Relaxed structures from a DFT study of a regular Si-O bond near the interface of amorphous SiO2 on amorphous InGaZnO4

They can include metastable forms and reference structures, such as a clean host or a free molecule. Learned potentials proposed many of the starting structures, and made any amorphous part.

A reaction's end (Ga20HIn20O150Si35Zn20, net moment 1 μB), relaxed in r2SCAN:
246
Lattice="11 0 0 0 11 0 0 0 26.3236" pbc="T T T"
Si 9.325 10.081 0.106
O 4.761 10.294 0.058
O 7.632 9.968 0.17
O 6.731 1.891 0.423
O 9.769 0.552 0.45
O 1.551 7.477 0.517
Zn 8.847 2.149 0.628
O 4.648 3.749 0.581
Zn 0.454 5.783 0.59
Ga 6.29 0.153 0.732
O 2.167 2.507 0.73
O 2.109 10.433 0.81
In 5.41 5.799 0.932
O 9.548 6.026 0.994
O 6.646 7.473 1.158
O 10.005 9.034 1.172
In 8.638 7.571 1.908
Ga 0.925 8.72 1.903
Zn 3.004 3.882 1.98
In 1.902 1.006 2.198
O 9.046 3.243 2.197
O 1.068 4.737 2.198
O 6.067 10.777 2.494
O 4.312 5.408 2.681
Zn 4.63 9.373 2.703
O 2.719 8.456 2.83
Ga 10.694 3.619 2.87
O 10.963 7.477 3.086
O 0.741 10.246 3.136
O 6.008 2.845 3.166
O 0.449 2.017 3.321
O 3.521 10.929 3.32
O 3.144 2.538 3.44
Zn 7.866 2.492 3.492
Zn 3.671 6.992 3.748
O 8.17 8.548 3.682
Ga 5.566 4.514 3.787
O 7.029 5.632 3.912
Zn 0.809 5.912 3.909
Zn 7.413 10.288 3.873
In 5.043 1.204 4.004
Ga 2.255 9.844 4.149
O 8.563 0.827 4.239
O 5.145 8.216 4.256
O 10.372 4.534 4.508
In 10.65 0.612 4.657
In 9.97 8.183 4.793
O 2.428 6.137 4.937
Zn 6.839 7.404 4.879
Ga 2.569 2.215 5.171
O 6.165 10.885 5.28
O 1.763 0.562 5.385
O 4.779 4.589 5.449
In 8.41 4.945 5.384
O 7.301 3.154 5.574
O 2.662 9.009 5.703
O 10.593 9.842 5.769
O 4.273 1.896 5.909
O 8.604 6.964 5.861
Zn 5.036 9.309 5.965
O 0.204 7.003 6.102
O 10.123 1.865 6.308
O 1.878 3.563 6.273
Zn 10.881 3.659 6.335
Ga 3.17 4.985 6.287
In 7.937 1.241 6.362
Ga 1.907 7.527 6.514
Ga 5.645 3.508 6.731
O 6.219 7.931 6.935
In 2.002 10.487 7.244
O 9.46 4.774 7.289
O 3.034 6.394 7.445
Ga 10.014 6.626 7.505
O 8.18 10.497 7.463
O 6.147 1.828 7.607
Zn 10.05 9.826 7.644
O 4.256 10.141 7.566
Ga 4.519 0.962 7.652
O 6.604 4.912 7.652
O 4.015 3.906 7.894
Ga 7.524 8.822 7.871
O 2.756 1.263 8.18
O 1.583 8.619 8.175
Zn 10.373 1.661 8.34
O 9.223 8.122 8.288
O 8.502 2.221 8.446
Ga 2.404 3.031 8.435
Zn 5.668 6.603 8.366
O 0.331 10.998 8.458
Ga 7.97 4.027 8.594
O 0.568 3.252 8.74
O 0.37 6.155 8.775
Ga 6.832 1.464 9.403
In 2.292 6.961 9.4
O 4.36 7.622 9.496
O 6.845 9.079 9.582
O 5.045 0.708 9.679
Ga 10.776 4.673 9.653
In 4.765 9.605 9.723
Zn 4.847 4.103 9.833
O 6.631 3.296 9.917
O 8.943 4.903 9.92
Zn 0.947 9.648 9.979
O 3.143 3.024 10.227
O 6.277 6.09 10.428
O 3.479 5.551 10.573
O 2.862 10.112 10.735
O 7.691 0.697 10.841
O 10.326 10.327 10.833
In 8.379 9.62 10.861
In 3.166 1.12 10.972
O 1.399 8.002 11.091
Ga 7.93 5.848 11.211
O 0.527 4.972 11.317
Ga 4.773 6.717 11.322
O 9.781 2.528 11.405
Zn 2.35 4.248 11.492
O 8.98 7.297 11.64
Ga 10.584 0.9 11.796
In 7.746 2.669 11.794
O 1.285 1.588 11.944
O 4.761 8.476 12.059
O 5.72 2.507 12.346
In 0.146 6.9 12.343
Zn 10.571 3.843 12.619
O 7.619 4.647 12.579
In 2.704 8.923 12.729
O 7.58 9.483 12.774
O 3.614 1.109 13.054
O 4.555 5.682 13.078
O 9.938 0.061 13.381
O 2.422 4.138 13.412
O 2.188 6.846 13.392
Si 5.119 1.536 13.536
Zn 8.533 7.914 13.521
Ga 5.772 9.206 13.515
O 5.945 0.134 13.642
Zn 7.923 0.215 13.641
O 10.233 5.508 13.652
O 10.417 8.396 13.675
O 1.378 10.167 13.749
In 5.975 4.215 13.897
Si 3.091 5.576 13.877
In 1.898 2.019 13.975
O 8.216 2.1 13.986
O 10.855 2.677 14.135
Si 10.839 9.895 14.124
O 6.722 7.787 14.38
O 4.088 9.26 14.51
O 5.113 2.532 14.784
Si 9.459 2.542 14.961
Si 9.755 5.45 15.199
H 4.707 7.157 15.226
O 9.077 4.02 15.52
O 6.37 5.314 15.525
O 3.328 5.512 15.476
O 8.666 6.647 15.452
Si 7.009 6.751 15.623
O 10.36 10.03 15.682
O 2.135 2.082 15.955
O 0.045 5.647 16.14
Si 4.053 9.747 16.077
O 9.708 1.544 16.204
O 5.382 10.645 16.262
O 2.73 10.574 16.468
O 7.899 10.748 16.499
Si 9.502 0.002 16.645
Si 3.567 5.085 17.023
O 6.632 7.441 17.035
Si 2.473 1.055 17.121
O 4.436 3.752 17.106
O 4.203 8.555 17.149
Si 6.515 0.188 17.254
O 6.338 1.789 17.424
Si 0.571 5.481 17.646
O 2.083 4.908 17.675
O 4.407 6.153 17.914
Si 5.234 7.531 17.86
O 3.794 1.426 18.006
Si 4.984 2.522 17.964
O 1.262 0.998 18.191
O 9.956 10.754 18.167
O 0.559 6.975 18.285
O 10.571 4.53 18.503
O 6.433 10.523 18.73
Si 10.933 0.717 19.034
O 10.058 2.053 19.307
O 5.714 8.062 19.327
O 5.364 3.061 19.453
O 2.59 8.085 19.616
Si 1.14 7.367 19.726
Si 10.33 3.564 19.776
Si 5.845 9.589 19.903
O 4.322 9.95 20.345
O 0.323 0.026 20.432
O 3.118 4.001 20.431
O 0.15 8.391 20.493
O 1.321 6.017 20.587
O 0.65 3.501 20.697
Si 4.697 3.834 20.684
O 9.106 4.107 20.715
O 5.262 5.346 20.873
Si 3.319 8.805 20.878
Si 1.772 4.562 21.098
Si 0.603 9.718 21.32
O 6.71 9.757 21.252
O 2.165 9.549 21.731
O 4.048 7.643 21.76
O 4.94 3.005 22.051
Si 5.02 6.393 22.081
Si 8.815 3.951 22.298
O 6.488 6.946 22.425
O 7.525 3.022 22.549
O 1.936 4.699 22.694
O 10.8 9.84 22.695
Si 6.729 10.347 22.78
O 6.053 0.816 22.869
O 8.904 8.028 22.861
Si 6.093 2.414 23.009
O 10.15 3.401 23.022
O 8.539 5.394 23.052
O 8.307 10.591 23.111
Si 7.854 6.873 23.239
O 4.388 5.553 23.346
Si 9.426 9.476 23.412
O 6.062 9.346 23.838
Si 2.932 5.05 23.901
O 5.769 2.86 24.536
Si 10.573 3.421 24.591
O 2.366 6.339 24.722
O 0.747 2.338 24.826
O 2.978 3.691 24.797
O 7.574 6.921 24.846
O 9.714 9.434 24.993
O 3.002 0.918 25.129
O 2.839 9.078 25.078
O 10.91 4.915 25.179
O 9.141 3.154 25.349
Si 2.256 2.363 25.436
In 8.708 5.255 25.636
In 6.181 8.451 25.646
Si 2.754 7.567 25.709
Si 3.16 10.469 25.898
Si 5.95 3.203 26.105
O 4.307 7.273 26.194
O 6.88 4.545 26.317

A reaction's end (Ga20HIn20O150Si35Zn20, net moment 1 μB), relaxed in HSE06:
246
Lattice="11 0 0 0 11 0 0 0 26.3236" pbc="T T T"
Si 9.311 10.082 0.083
O 7.62 9.969 0.167
O 9.752 0.554 0.398
O 6.716 1.901 0.421
O 1.551 7.5 0.519
Zn 8.843 2.156 0.589
O 4.644 3.764 0.564
Zn 0.43 5.811 0.587
Ga 6.274 0.159 0.714
O 2.166 2.507 0.718
O 2.148 10.461 0.809
In 5.388 5.806 0.913
O 9.523 6.057 0.987
O 6.641 7.463 1.11
O 9.992 9.049 1.158
In 8.611 7.61 1.866
Ga 0.926 8.722 1.915
Zn 2.993 3.879 1.975
In 1.905 1.011 2.192
O 9.049 3.229 2.177
O 1.045 4.737 2.187
O 6.041 10.776 2.472
O 4.316 5.412 2.672
Zn 4.608 9.386 2.735
O 2.715 8.467 2.844
Ga 10.687 3.611 2.861
O 10.971 7.488 3.087
O 0.744 10.257 3.112
O 5.987 2.838 3.19
O 0.434 2.005 3.299
O 3.505 10.94 3.349
O 3.116 2.535 3.434
Zn 7.851 2.5 3.462
O 8.161 8.556 3.646
Ga 5.545 4.51 3.794
Zn 3.657 6.994 3.755
Zn 7.407 10.306 3.849
O 7.01 5.611 3.919
Zn 0.8 5.907 3.898
In 5.03 1.201 4.011
O 8.547 0.847 4.235
Ga 2.23 9.857 4.159
O 5.135 8.213 4.27
O 10.356 4.527 4.495
In 10.63 0.624 4.643
Zn 6.837 7.398 4.848
In 9.948 8.17 4.769
O 2.412 6.138 4.941
Ga 2.55 2.203 5.166
O 6.16 10.89 5.263
O 1.728 0.56 5.386
In 8.41 4.95 5.369
O 4.755 4.581 5.455
O 7.294 3.177 5.59
O 2.617 9.016 5.71
O 10.542 9.846 5.71
O 8.586 6.962 5.817
O 4.246 1.879 5.893
Zn 5.057 9.316 5.974
O 0.183 7.024 6.104
O 10.104 1.868 6.298
O 1.861 3.56 6.25
Zn 10.867 3.661 6.328
Ga 3.144 4.978 6.29
In 7.927 1.264 6.353
Ga 1.887 7.529 6.521
Ga 5.644 3.534 6.739
O 6.228 7.954 6.963
In 1.989 10.488 7.246
O 9.445 4.797 7.279
O 8.173 10.523 7.444
O 2.988 6.381 7.451
Ga 10.012 6.633 7.507
Ga 4.495 0.978 7.632
O 6.12 1.846 7.595
Zn 10.038 9.834 7.589
O 4.244 10.155 7.557
O 6.582 4.919 7.68
O 3.985 3.891 7.891
Ga 7.525 8.86 7.88
O 2.734 1.262 8.153
O 1.588 8.627 8.187
Zn 10.355 1.661 8.331
O 9.214 8.134 8.251
O 8.477 2.238 8.432
Ga 2.385 3.016 8.446
Zn 5.705 6.635 8.401
O 0.309 10.987 8.441
Ga 7.96 4.037 8.594
O 0.554 3.261 8.732
O 0.361 6.169 8.784
Ga 6.793 1.498 9.389
In 2.293 6.972 9.403
O 4.354 7.641 9.509
O 6.841 9.133 9.584
O 5.02 0.721 9.665
Ga 10.777 4.683 9.653
In 4.744 9.626 9.691
Zn 4.818 4.085 9.816
O 6.614 3.313 9.922
O 8.945 4.887 9.92
Zn 0.927 9.644 9.989
O 3.115 3.005 10.236
O 6.305 6.148 10.438
O 3.5 5.553 10.562
O 2.868 10.12 10.745
O 7.665 0.738 10.811
O 10.309 10.351 10.845
In 8.346 9.716 10.866
In 3.168 1.117 11.012
O 1.4 7.992 11.101
Ga 7.944 5.838 11.217
O 0.528 4.966 11.317
Ga 4.784 6.724 11.322
O 9.783 2.502 11.442
Zn 2.358 4.269 11.493
O 9.008 7.256 11.665
In 7.752 2.658 11.8
Ga 10.6 0.892 11.852
O 1.3 1.568 11.992
O 4.751 8.461 12.09
In 0.141 6.893 12.35
O 5.741 2.495 12.355
Zn 10.576 3.836 12.628
O 7.615 4.627 12.567
In 2.708 8.898 12.738
O 7.579 9.497 12.769
O 3.632 1.136 13.077
O 4.564 5.671 13.076
O 9.951 0.031 13.416
O 2.441 4.14 13.416
O 2.202 6.835 13.39
Si 5.144 1.54 13.549
Zn 8.538 7.922 13.501
Ga 5.775 9.202 13.525
O 5.954 0.133 13.665
Zn 7.933 0.198 13.729
O 10.254 5.492 13.666
O 10.422 8.376 13.697
O 1.389 10.115 13.764
In 5.988 4.222 13.893
Si 3.108 5.576 13.882
In 1.925 2.053 14
O 8.248 2.089 14
O 10.877 2.67 14.146
Si 10.855 9.864 14.151
O 6.756 7.812 14.404
O 4.106 9.259 14.525
O 5.15 2.545 14.785
Si 9.485 2.534 14.973
Si 9.775 5.441 15.209
H 4.735 7.147 15.226
O 9.107 4.009 15.536
O 6.39 5.327 15.504
O 3.345 5.514 15.478
O 8.688 6.632 15.462
Si 7.04 6.753 15.627
O 10.372 10.01 15.707
O 2.139 2.045 15.973
O 0.062 5.65 16.146
Si 4.077 9.739 16.089
O 9.739 1.531 16.209
O 5.396 10.648 16.279
O 2.754 10.552 16.495
O 7.911 10.769 16.495
Si 9.519 10.996 16.656
Si 3.581 5.091 17.025
O 6.667 7.422 17.047
Si 2.485 1.029 17.141
O 4.431 3.747 17.11
O 4.243 8.541 17.146
Si 6.529 0.196 17.264
O 6.339 1.792 17.444
O 2.099 4.933 17.677
Si 0.583 5.492 17.651
O 4.435 6.148 17.91
Si 5.268 7.521 17.86
O 3.799 1.424 18.02
Si 4.981 2.523 17.974
O 1.279 0.956 18.213
O 9.956 10.752 18.18
O 0.558 6.984 18.289
O 10.588 4.536 18.502
O 6.463 10.519 18.73
Si 10.939 0.708 19.044
O 10.084 2.057 19.293
O 5.741 8.062 19.324
O 5.353 3.07 19.457
O 2.589 8.1 19.606
Si 1.146 7.375 19.724
Si 10.336 3.567 19.766
Si 5.862 9.588 19.895
O 4.338 9.947 20.325
O 0.3 0.027 20.453
O 3.11 3.988 20.463
O 0.161 8.393 20.499
O 1.341 6.024 20.576
O 0.641 3.518 20.704
Si 4.69 3.833 20.694
O 9.098 4.092 20.689
O 5.245 5.347 20.874
Si 3.325 8.817 20.861
Si 1.765 4.572 21.105
O 6.719 9.767 21.244
Si 0.612 9.719 21.326
O 4.045 7.653 21.743
O 2.179 9.571 21.712
O 4.952 3.002 22.052
Si 5.005 6.4 22.072
Si 8.811 3.958 22.273
O 6.47 6.949 22.421
O 7.531 3.025 22.54
O 1.91 4.729 22.699
O 10.824 9.813 22.71
O 8.893 8.033 22.832
Si 6.754 10.356 22.766
O 6.075 0.82 22.87
Si 6.106 2.416 23.006
O 10.144 3.423 23.008
O 8.532 5.407 22.995
O 8.334 10.598 23.076
Si 7.85 6.874 23.208
O 4.361 5.57 23.335
Si 9.429 9.467 23.395
O 6.102 9.353 23.826
Si 2.913 5.07 23.899
O 5.781 2.865 24.53
Si 10.557 3.458 24.576
O 2.358 6.355 24.731
O 0.727 2.377 24.828
O 2.961 3.708 24.79
O 7.58 6.914 24.815
O 9.683 9.414 24.979
O 2.972 0.934 25.098
O 2.826 9.096 25.072
O 10.879 4.949 25.168
O 9.128 3.192 25.331
Si 2.239 2.378 25.424
In 8.692 5.276 25.64
In 6.184 8.453 25.619
Si 2.748 7.59 25.707
Si 3.161 10.493 25.873
Si 5.947 3.215 26.096
O 4.3 7.291 26.183
O 6.867 4.558 26.312
O 4.766 10.325 26.318

A reaction's end (Ga20HIn20O150Si35Zn20, net moment 1 μB), relaxed in HSE06:
246
Lattice="11 0 0 0 11 0 0 0 26.3236" pbc="T T T"
Si 9.307 10.085 0.084
O 7.618 9.993 0.155
O 9.767 0.553 0.397
O 6.719 1.92 0.412
O 1.538 7.513 0.504
Zn 8.842 2.147 0.582
O 4.638 3.774 0.566
Zn 0.444 5.816 0.571
Ga 6.263 0.179 0.689
O 2.147 2.519 0.7
O 2.137 10.477 0.786
In 5.387 5.82 0.923
O 9.543 6.042 1.005
O 6.671 7.454 1.101
O 9.98 9.045 1.154
In 8.63 7.588 1.904
Ga 0.882 8.729 1.909
Zn 2.98 3.898 1.954
In 1.87 1.025 2.164
O 9.044 3.243 2.152
O 1.047 4.76 2.183
O 6.002 10.817 2.443
O 4.276 5.441 2.662
Zn 4.554 9.424 2.67
Ga 10.674 3.64 2.845
O 2.641 8.487 2.831
O 10.919 7.503 3.094
O 0.695 10.287 3.095
O 5.97 2.889 3.173
O 0.44 2.047 3.314
O 3.462 10.959 3.323
O 3.111 2.548 3.398
Zn 7.827 2.53 3.429
Zn 3.618 7.026 3.725
O 8.144 8.585 3.655
Ga 5.518 4.553 3.783
Zn 7.366 10.332 3.8
O 6.978 5.667 3.891
Zn 0.779 5.931 3.888
In 4.979 1.254 3.965
Ga 2.188 9.883 4.14
O 8.522 0.868 4.189
O 5.085 8.265 4.193
O 10.322 4.566 4.471
In 10.595 0.635 4.612
Zn 6.799 7.456 4.798
In 9.931 8.195 4.796
O 2.38 6.189 4.958
Ga 2.472 2.231 5.11
O 6.128 10.956 5.215
In 8.382 4.994 5.329
O 1.687 0.576 5.37
O 4.719 4.617 5.445
O 7.264 3.22 5.59
O 2.583 9.053 5.697
O 10.514 9.879 5.735
O 8.57 6.994 5.847
O 4.166 1.916 5.862
Zn 5.003 9.403 5.881
O 0.185 7.054 6.144
O 1.786 3.601 6.168
In 7.88 1.259 6.289
O 10.065 1.871 6.277
Zn 10.809 3.671 6.287
Ga 3.088 4.961 6.266
Ga 1.91 7.546 6.506
Ga 5.6 3.543 6.708
O 6.15 7.99 6.812
In 1.904 10.508 7.229
O 9.392 4.82 7.276
O 3.142 6.437 7.415
O 8.054 10.517 7.448
O 6.05 1.833 7.513
Ga 9.986 6.653 7.514
O 4.197 10.171 7.518
Ga 4.405 0.998 7.567
Zn 9.93 9.876 7.588
O 6.458 4.951 7.689
Ga 7.45 8.793 7.833
O 3.904 3.921 7.894
Zn 5.245 6.627 7.922
O 2.674 1.273 8.184
O 1.627 8.617 8.204
Zn 10.321 1.684 8.302
O 9.165 8.145 8.278
O 8.428 2.263 8.372
Ga 2.371 3.03 8.535
Ga 7.918 4.081 8.511
O 0.241 10.976 8.459
O 0.534 3.255 8.757
O 0.36 6.151 8.791
Ga 6.746 1.44 9.232
In 2.276 6.964 9.42
O 4.398 7.598 9.476
O 6.784 9.051 9.544
O 4.977 0.722 9.638
In 4.711 9.626 9.625
Ga 10.755 4.675 9.673
O 6.562 3.255 9.844
Zn 4.84 4.196 9.873
O 8.906 4.814 9.923
Zn 0.931 9.627 9.976
O 3.126 3.055 10.306
O 7.638 0.674 10.639
O 3.447 5.619 10.67
In 8.345 9.688 10.722
O 2.86 10.117 10.748
O 6.262 5.855 10.805
O 10.325 10.26 10.912
In 3.198 1.12 10.998
O 1.401 7.974 11.127
Ga 7.989 5.72 11.322
Ga 4.806 6.808 11.256
O 0.444 4.922 11.376
O 9.806 2.365 11.454
In 7.776 2.608 11.48
Zn 2.3 4.3 11.561
O 9.026 7.162 11.719
Ga 10.664 0.808 11.876
O 1.347 1.509 12.037
O 4.751 8.513 12.049
In 0.139 6.88 12.388
O 6.008 2.53 12.547
Zn 10.273 3.865 12.646
O 8.106 4.368 12.621
O 7.578 9.505 12.646
In 2.696 8.892 12.727
O 3.722 1.295 13.063
O 4.489 5.956 13.248
Zn 8.539 8.005 13.437
O 9.978 0.045 13.488
O 2.486 4.209 13.497
O 2.099 6.881 13.494
Ga 5.783 9.231 13.471
O 5.992 0.109 13.644
Si 5.23 1.549 13.6
Zn 7.973 0.171 13.658
O 10.401 8.382 13.742
O 10.316 5.517 13.771
O 1.403 10.094 13.801
H 5.257 5.838 13.877
In 1.951 2.119 13.982
Si 3.031 5.662 14.015
O 10.897 2.732 14.18
Si 10.875 9.853 14.205
O 8.291 2.003 14.276
In 6.881 3.642 14.322
O 6.824 7.981 14.497
O 4.145 9.239 14.509
O 5.346 2.396 14.946
O 6.318 5.467 14.963
Si 9.615 2.487 15.106
Si 9.8 5.437 15.274
O 9.057 3.987 15.562
O 3.337 5.658 15.599
O 8.669 6.564 15.559
Si 7.048 6.764 15.551
O 10.418 9.997 15.769
O 2.178 2.02 15.952
Si 4.14 9.708 16.072
O 0.067 5.576 16.228
O 5.471 10.596 16.308
O 9.921 1.527 16.351
O 2.833 10.533 16.51
O 7.989 10.816 16.576
Si 9.598 10.98 16.743
O 6.575 7.131 17.032
Si 2.53 1.014 17.126
O 4.498 3.797 17.091
Si 3.556 5.093 17.102
O 4.285 8.451 17.062
Si 6.574 0.21 17.292
O 6.38 1.812 17.458
O 2.085 4.828 17.735
Si 0.591 5.446 17.73
Si 5.238 7.455 17.885
O 3.835 1.452 17.997
Si 5.012 2.546 17.964
O 4.342 6.134 18.064
O 1.333 0.937 18.207
O 0.595 6.957 18.312
O 10.034 10.696 18.259
O 10.568 4.516 18.561
O 6.488 10.558 18.767
Si 0.022 0.685 19.084
O 10.142 2.019 19.329
O 5.79 8.079 19.279
O 5.367 3.089 19.449
O 2.611 8.103 19.617
Si 1.171 7.378 19.747
Si 10.349 3.529 19.819
Si 5.889 9.589 19.9
O 4.36 9.93 20.327
O 0.424 0.036 20.493
O 3.129 4.006 20.466
O 0.191 8.406 20.513
O 1.353 6.025 20.593
O 0.662 3.516 20.741
Si 4.707 3.828 20.703
O 9.085 4.034 20.705
O 5.294 5.325 20.901
Si 3.358 8.798 20.881
Si 1.786 4.576 21.126
O 6.74 9.743 21.25
Si 0.664 9.712 21.364
O 4.085 7.626 21.734
O 2.223 9.528 21.764
O 4.945 2.968 22.043
Si 5.045 6.382 22.094
Si 8.802 3.941 22.293
O 6.501 6.951 22.431
O 7.515 3.026 22.569
O 1.935 4.74 22.712
O 10.85 9.82 22.728
O 8.926 8.033 22.822
Si 6.774 10.344 22.77
O 6.084 0.803 22.866
Si 6.093 2.397 23.017
O 10.14 3.404 23.01
O 8.552 5.406 22.979
O 8.354 10.597 23.065
Si 7.886 6.874 23.213
O 4.391 5.561 23.353
Si 9.448 9.467 23.398
O 6.126 9.341 23.829
Si 2.935 5.076 23.916
O 5.745 2.844 24.532
Si 10.559 3.459 24.576
O 2.379 6.364 24.733
O 0.731 2.377 24.807
O 2.971 3.71 24.791
O 7.623 6.919 24.816
O 9.684 9.414 24.982
O 2.974 0.943 25.077
O 2.822 9.104 25.057
O 10.886 4.951 25.157
O 9.132 3.195 25.332
Si 2.238 2.381 25.411
In 6.208 8.451 25.629
In 8.696 5.273 25.668
Si 2.749 7.606 25.711
Si 3.155 10.503 25.857
Si 5.933 3.224 26.092
O 4.3 7.316 26.198
O 6.848 4.573 26.276
O 4.759 10.335 26.301
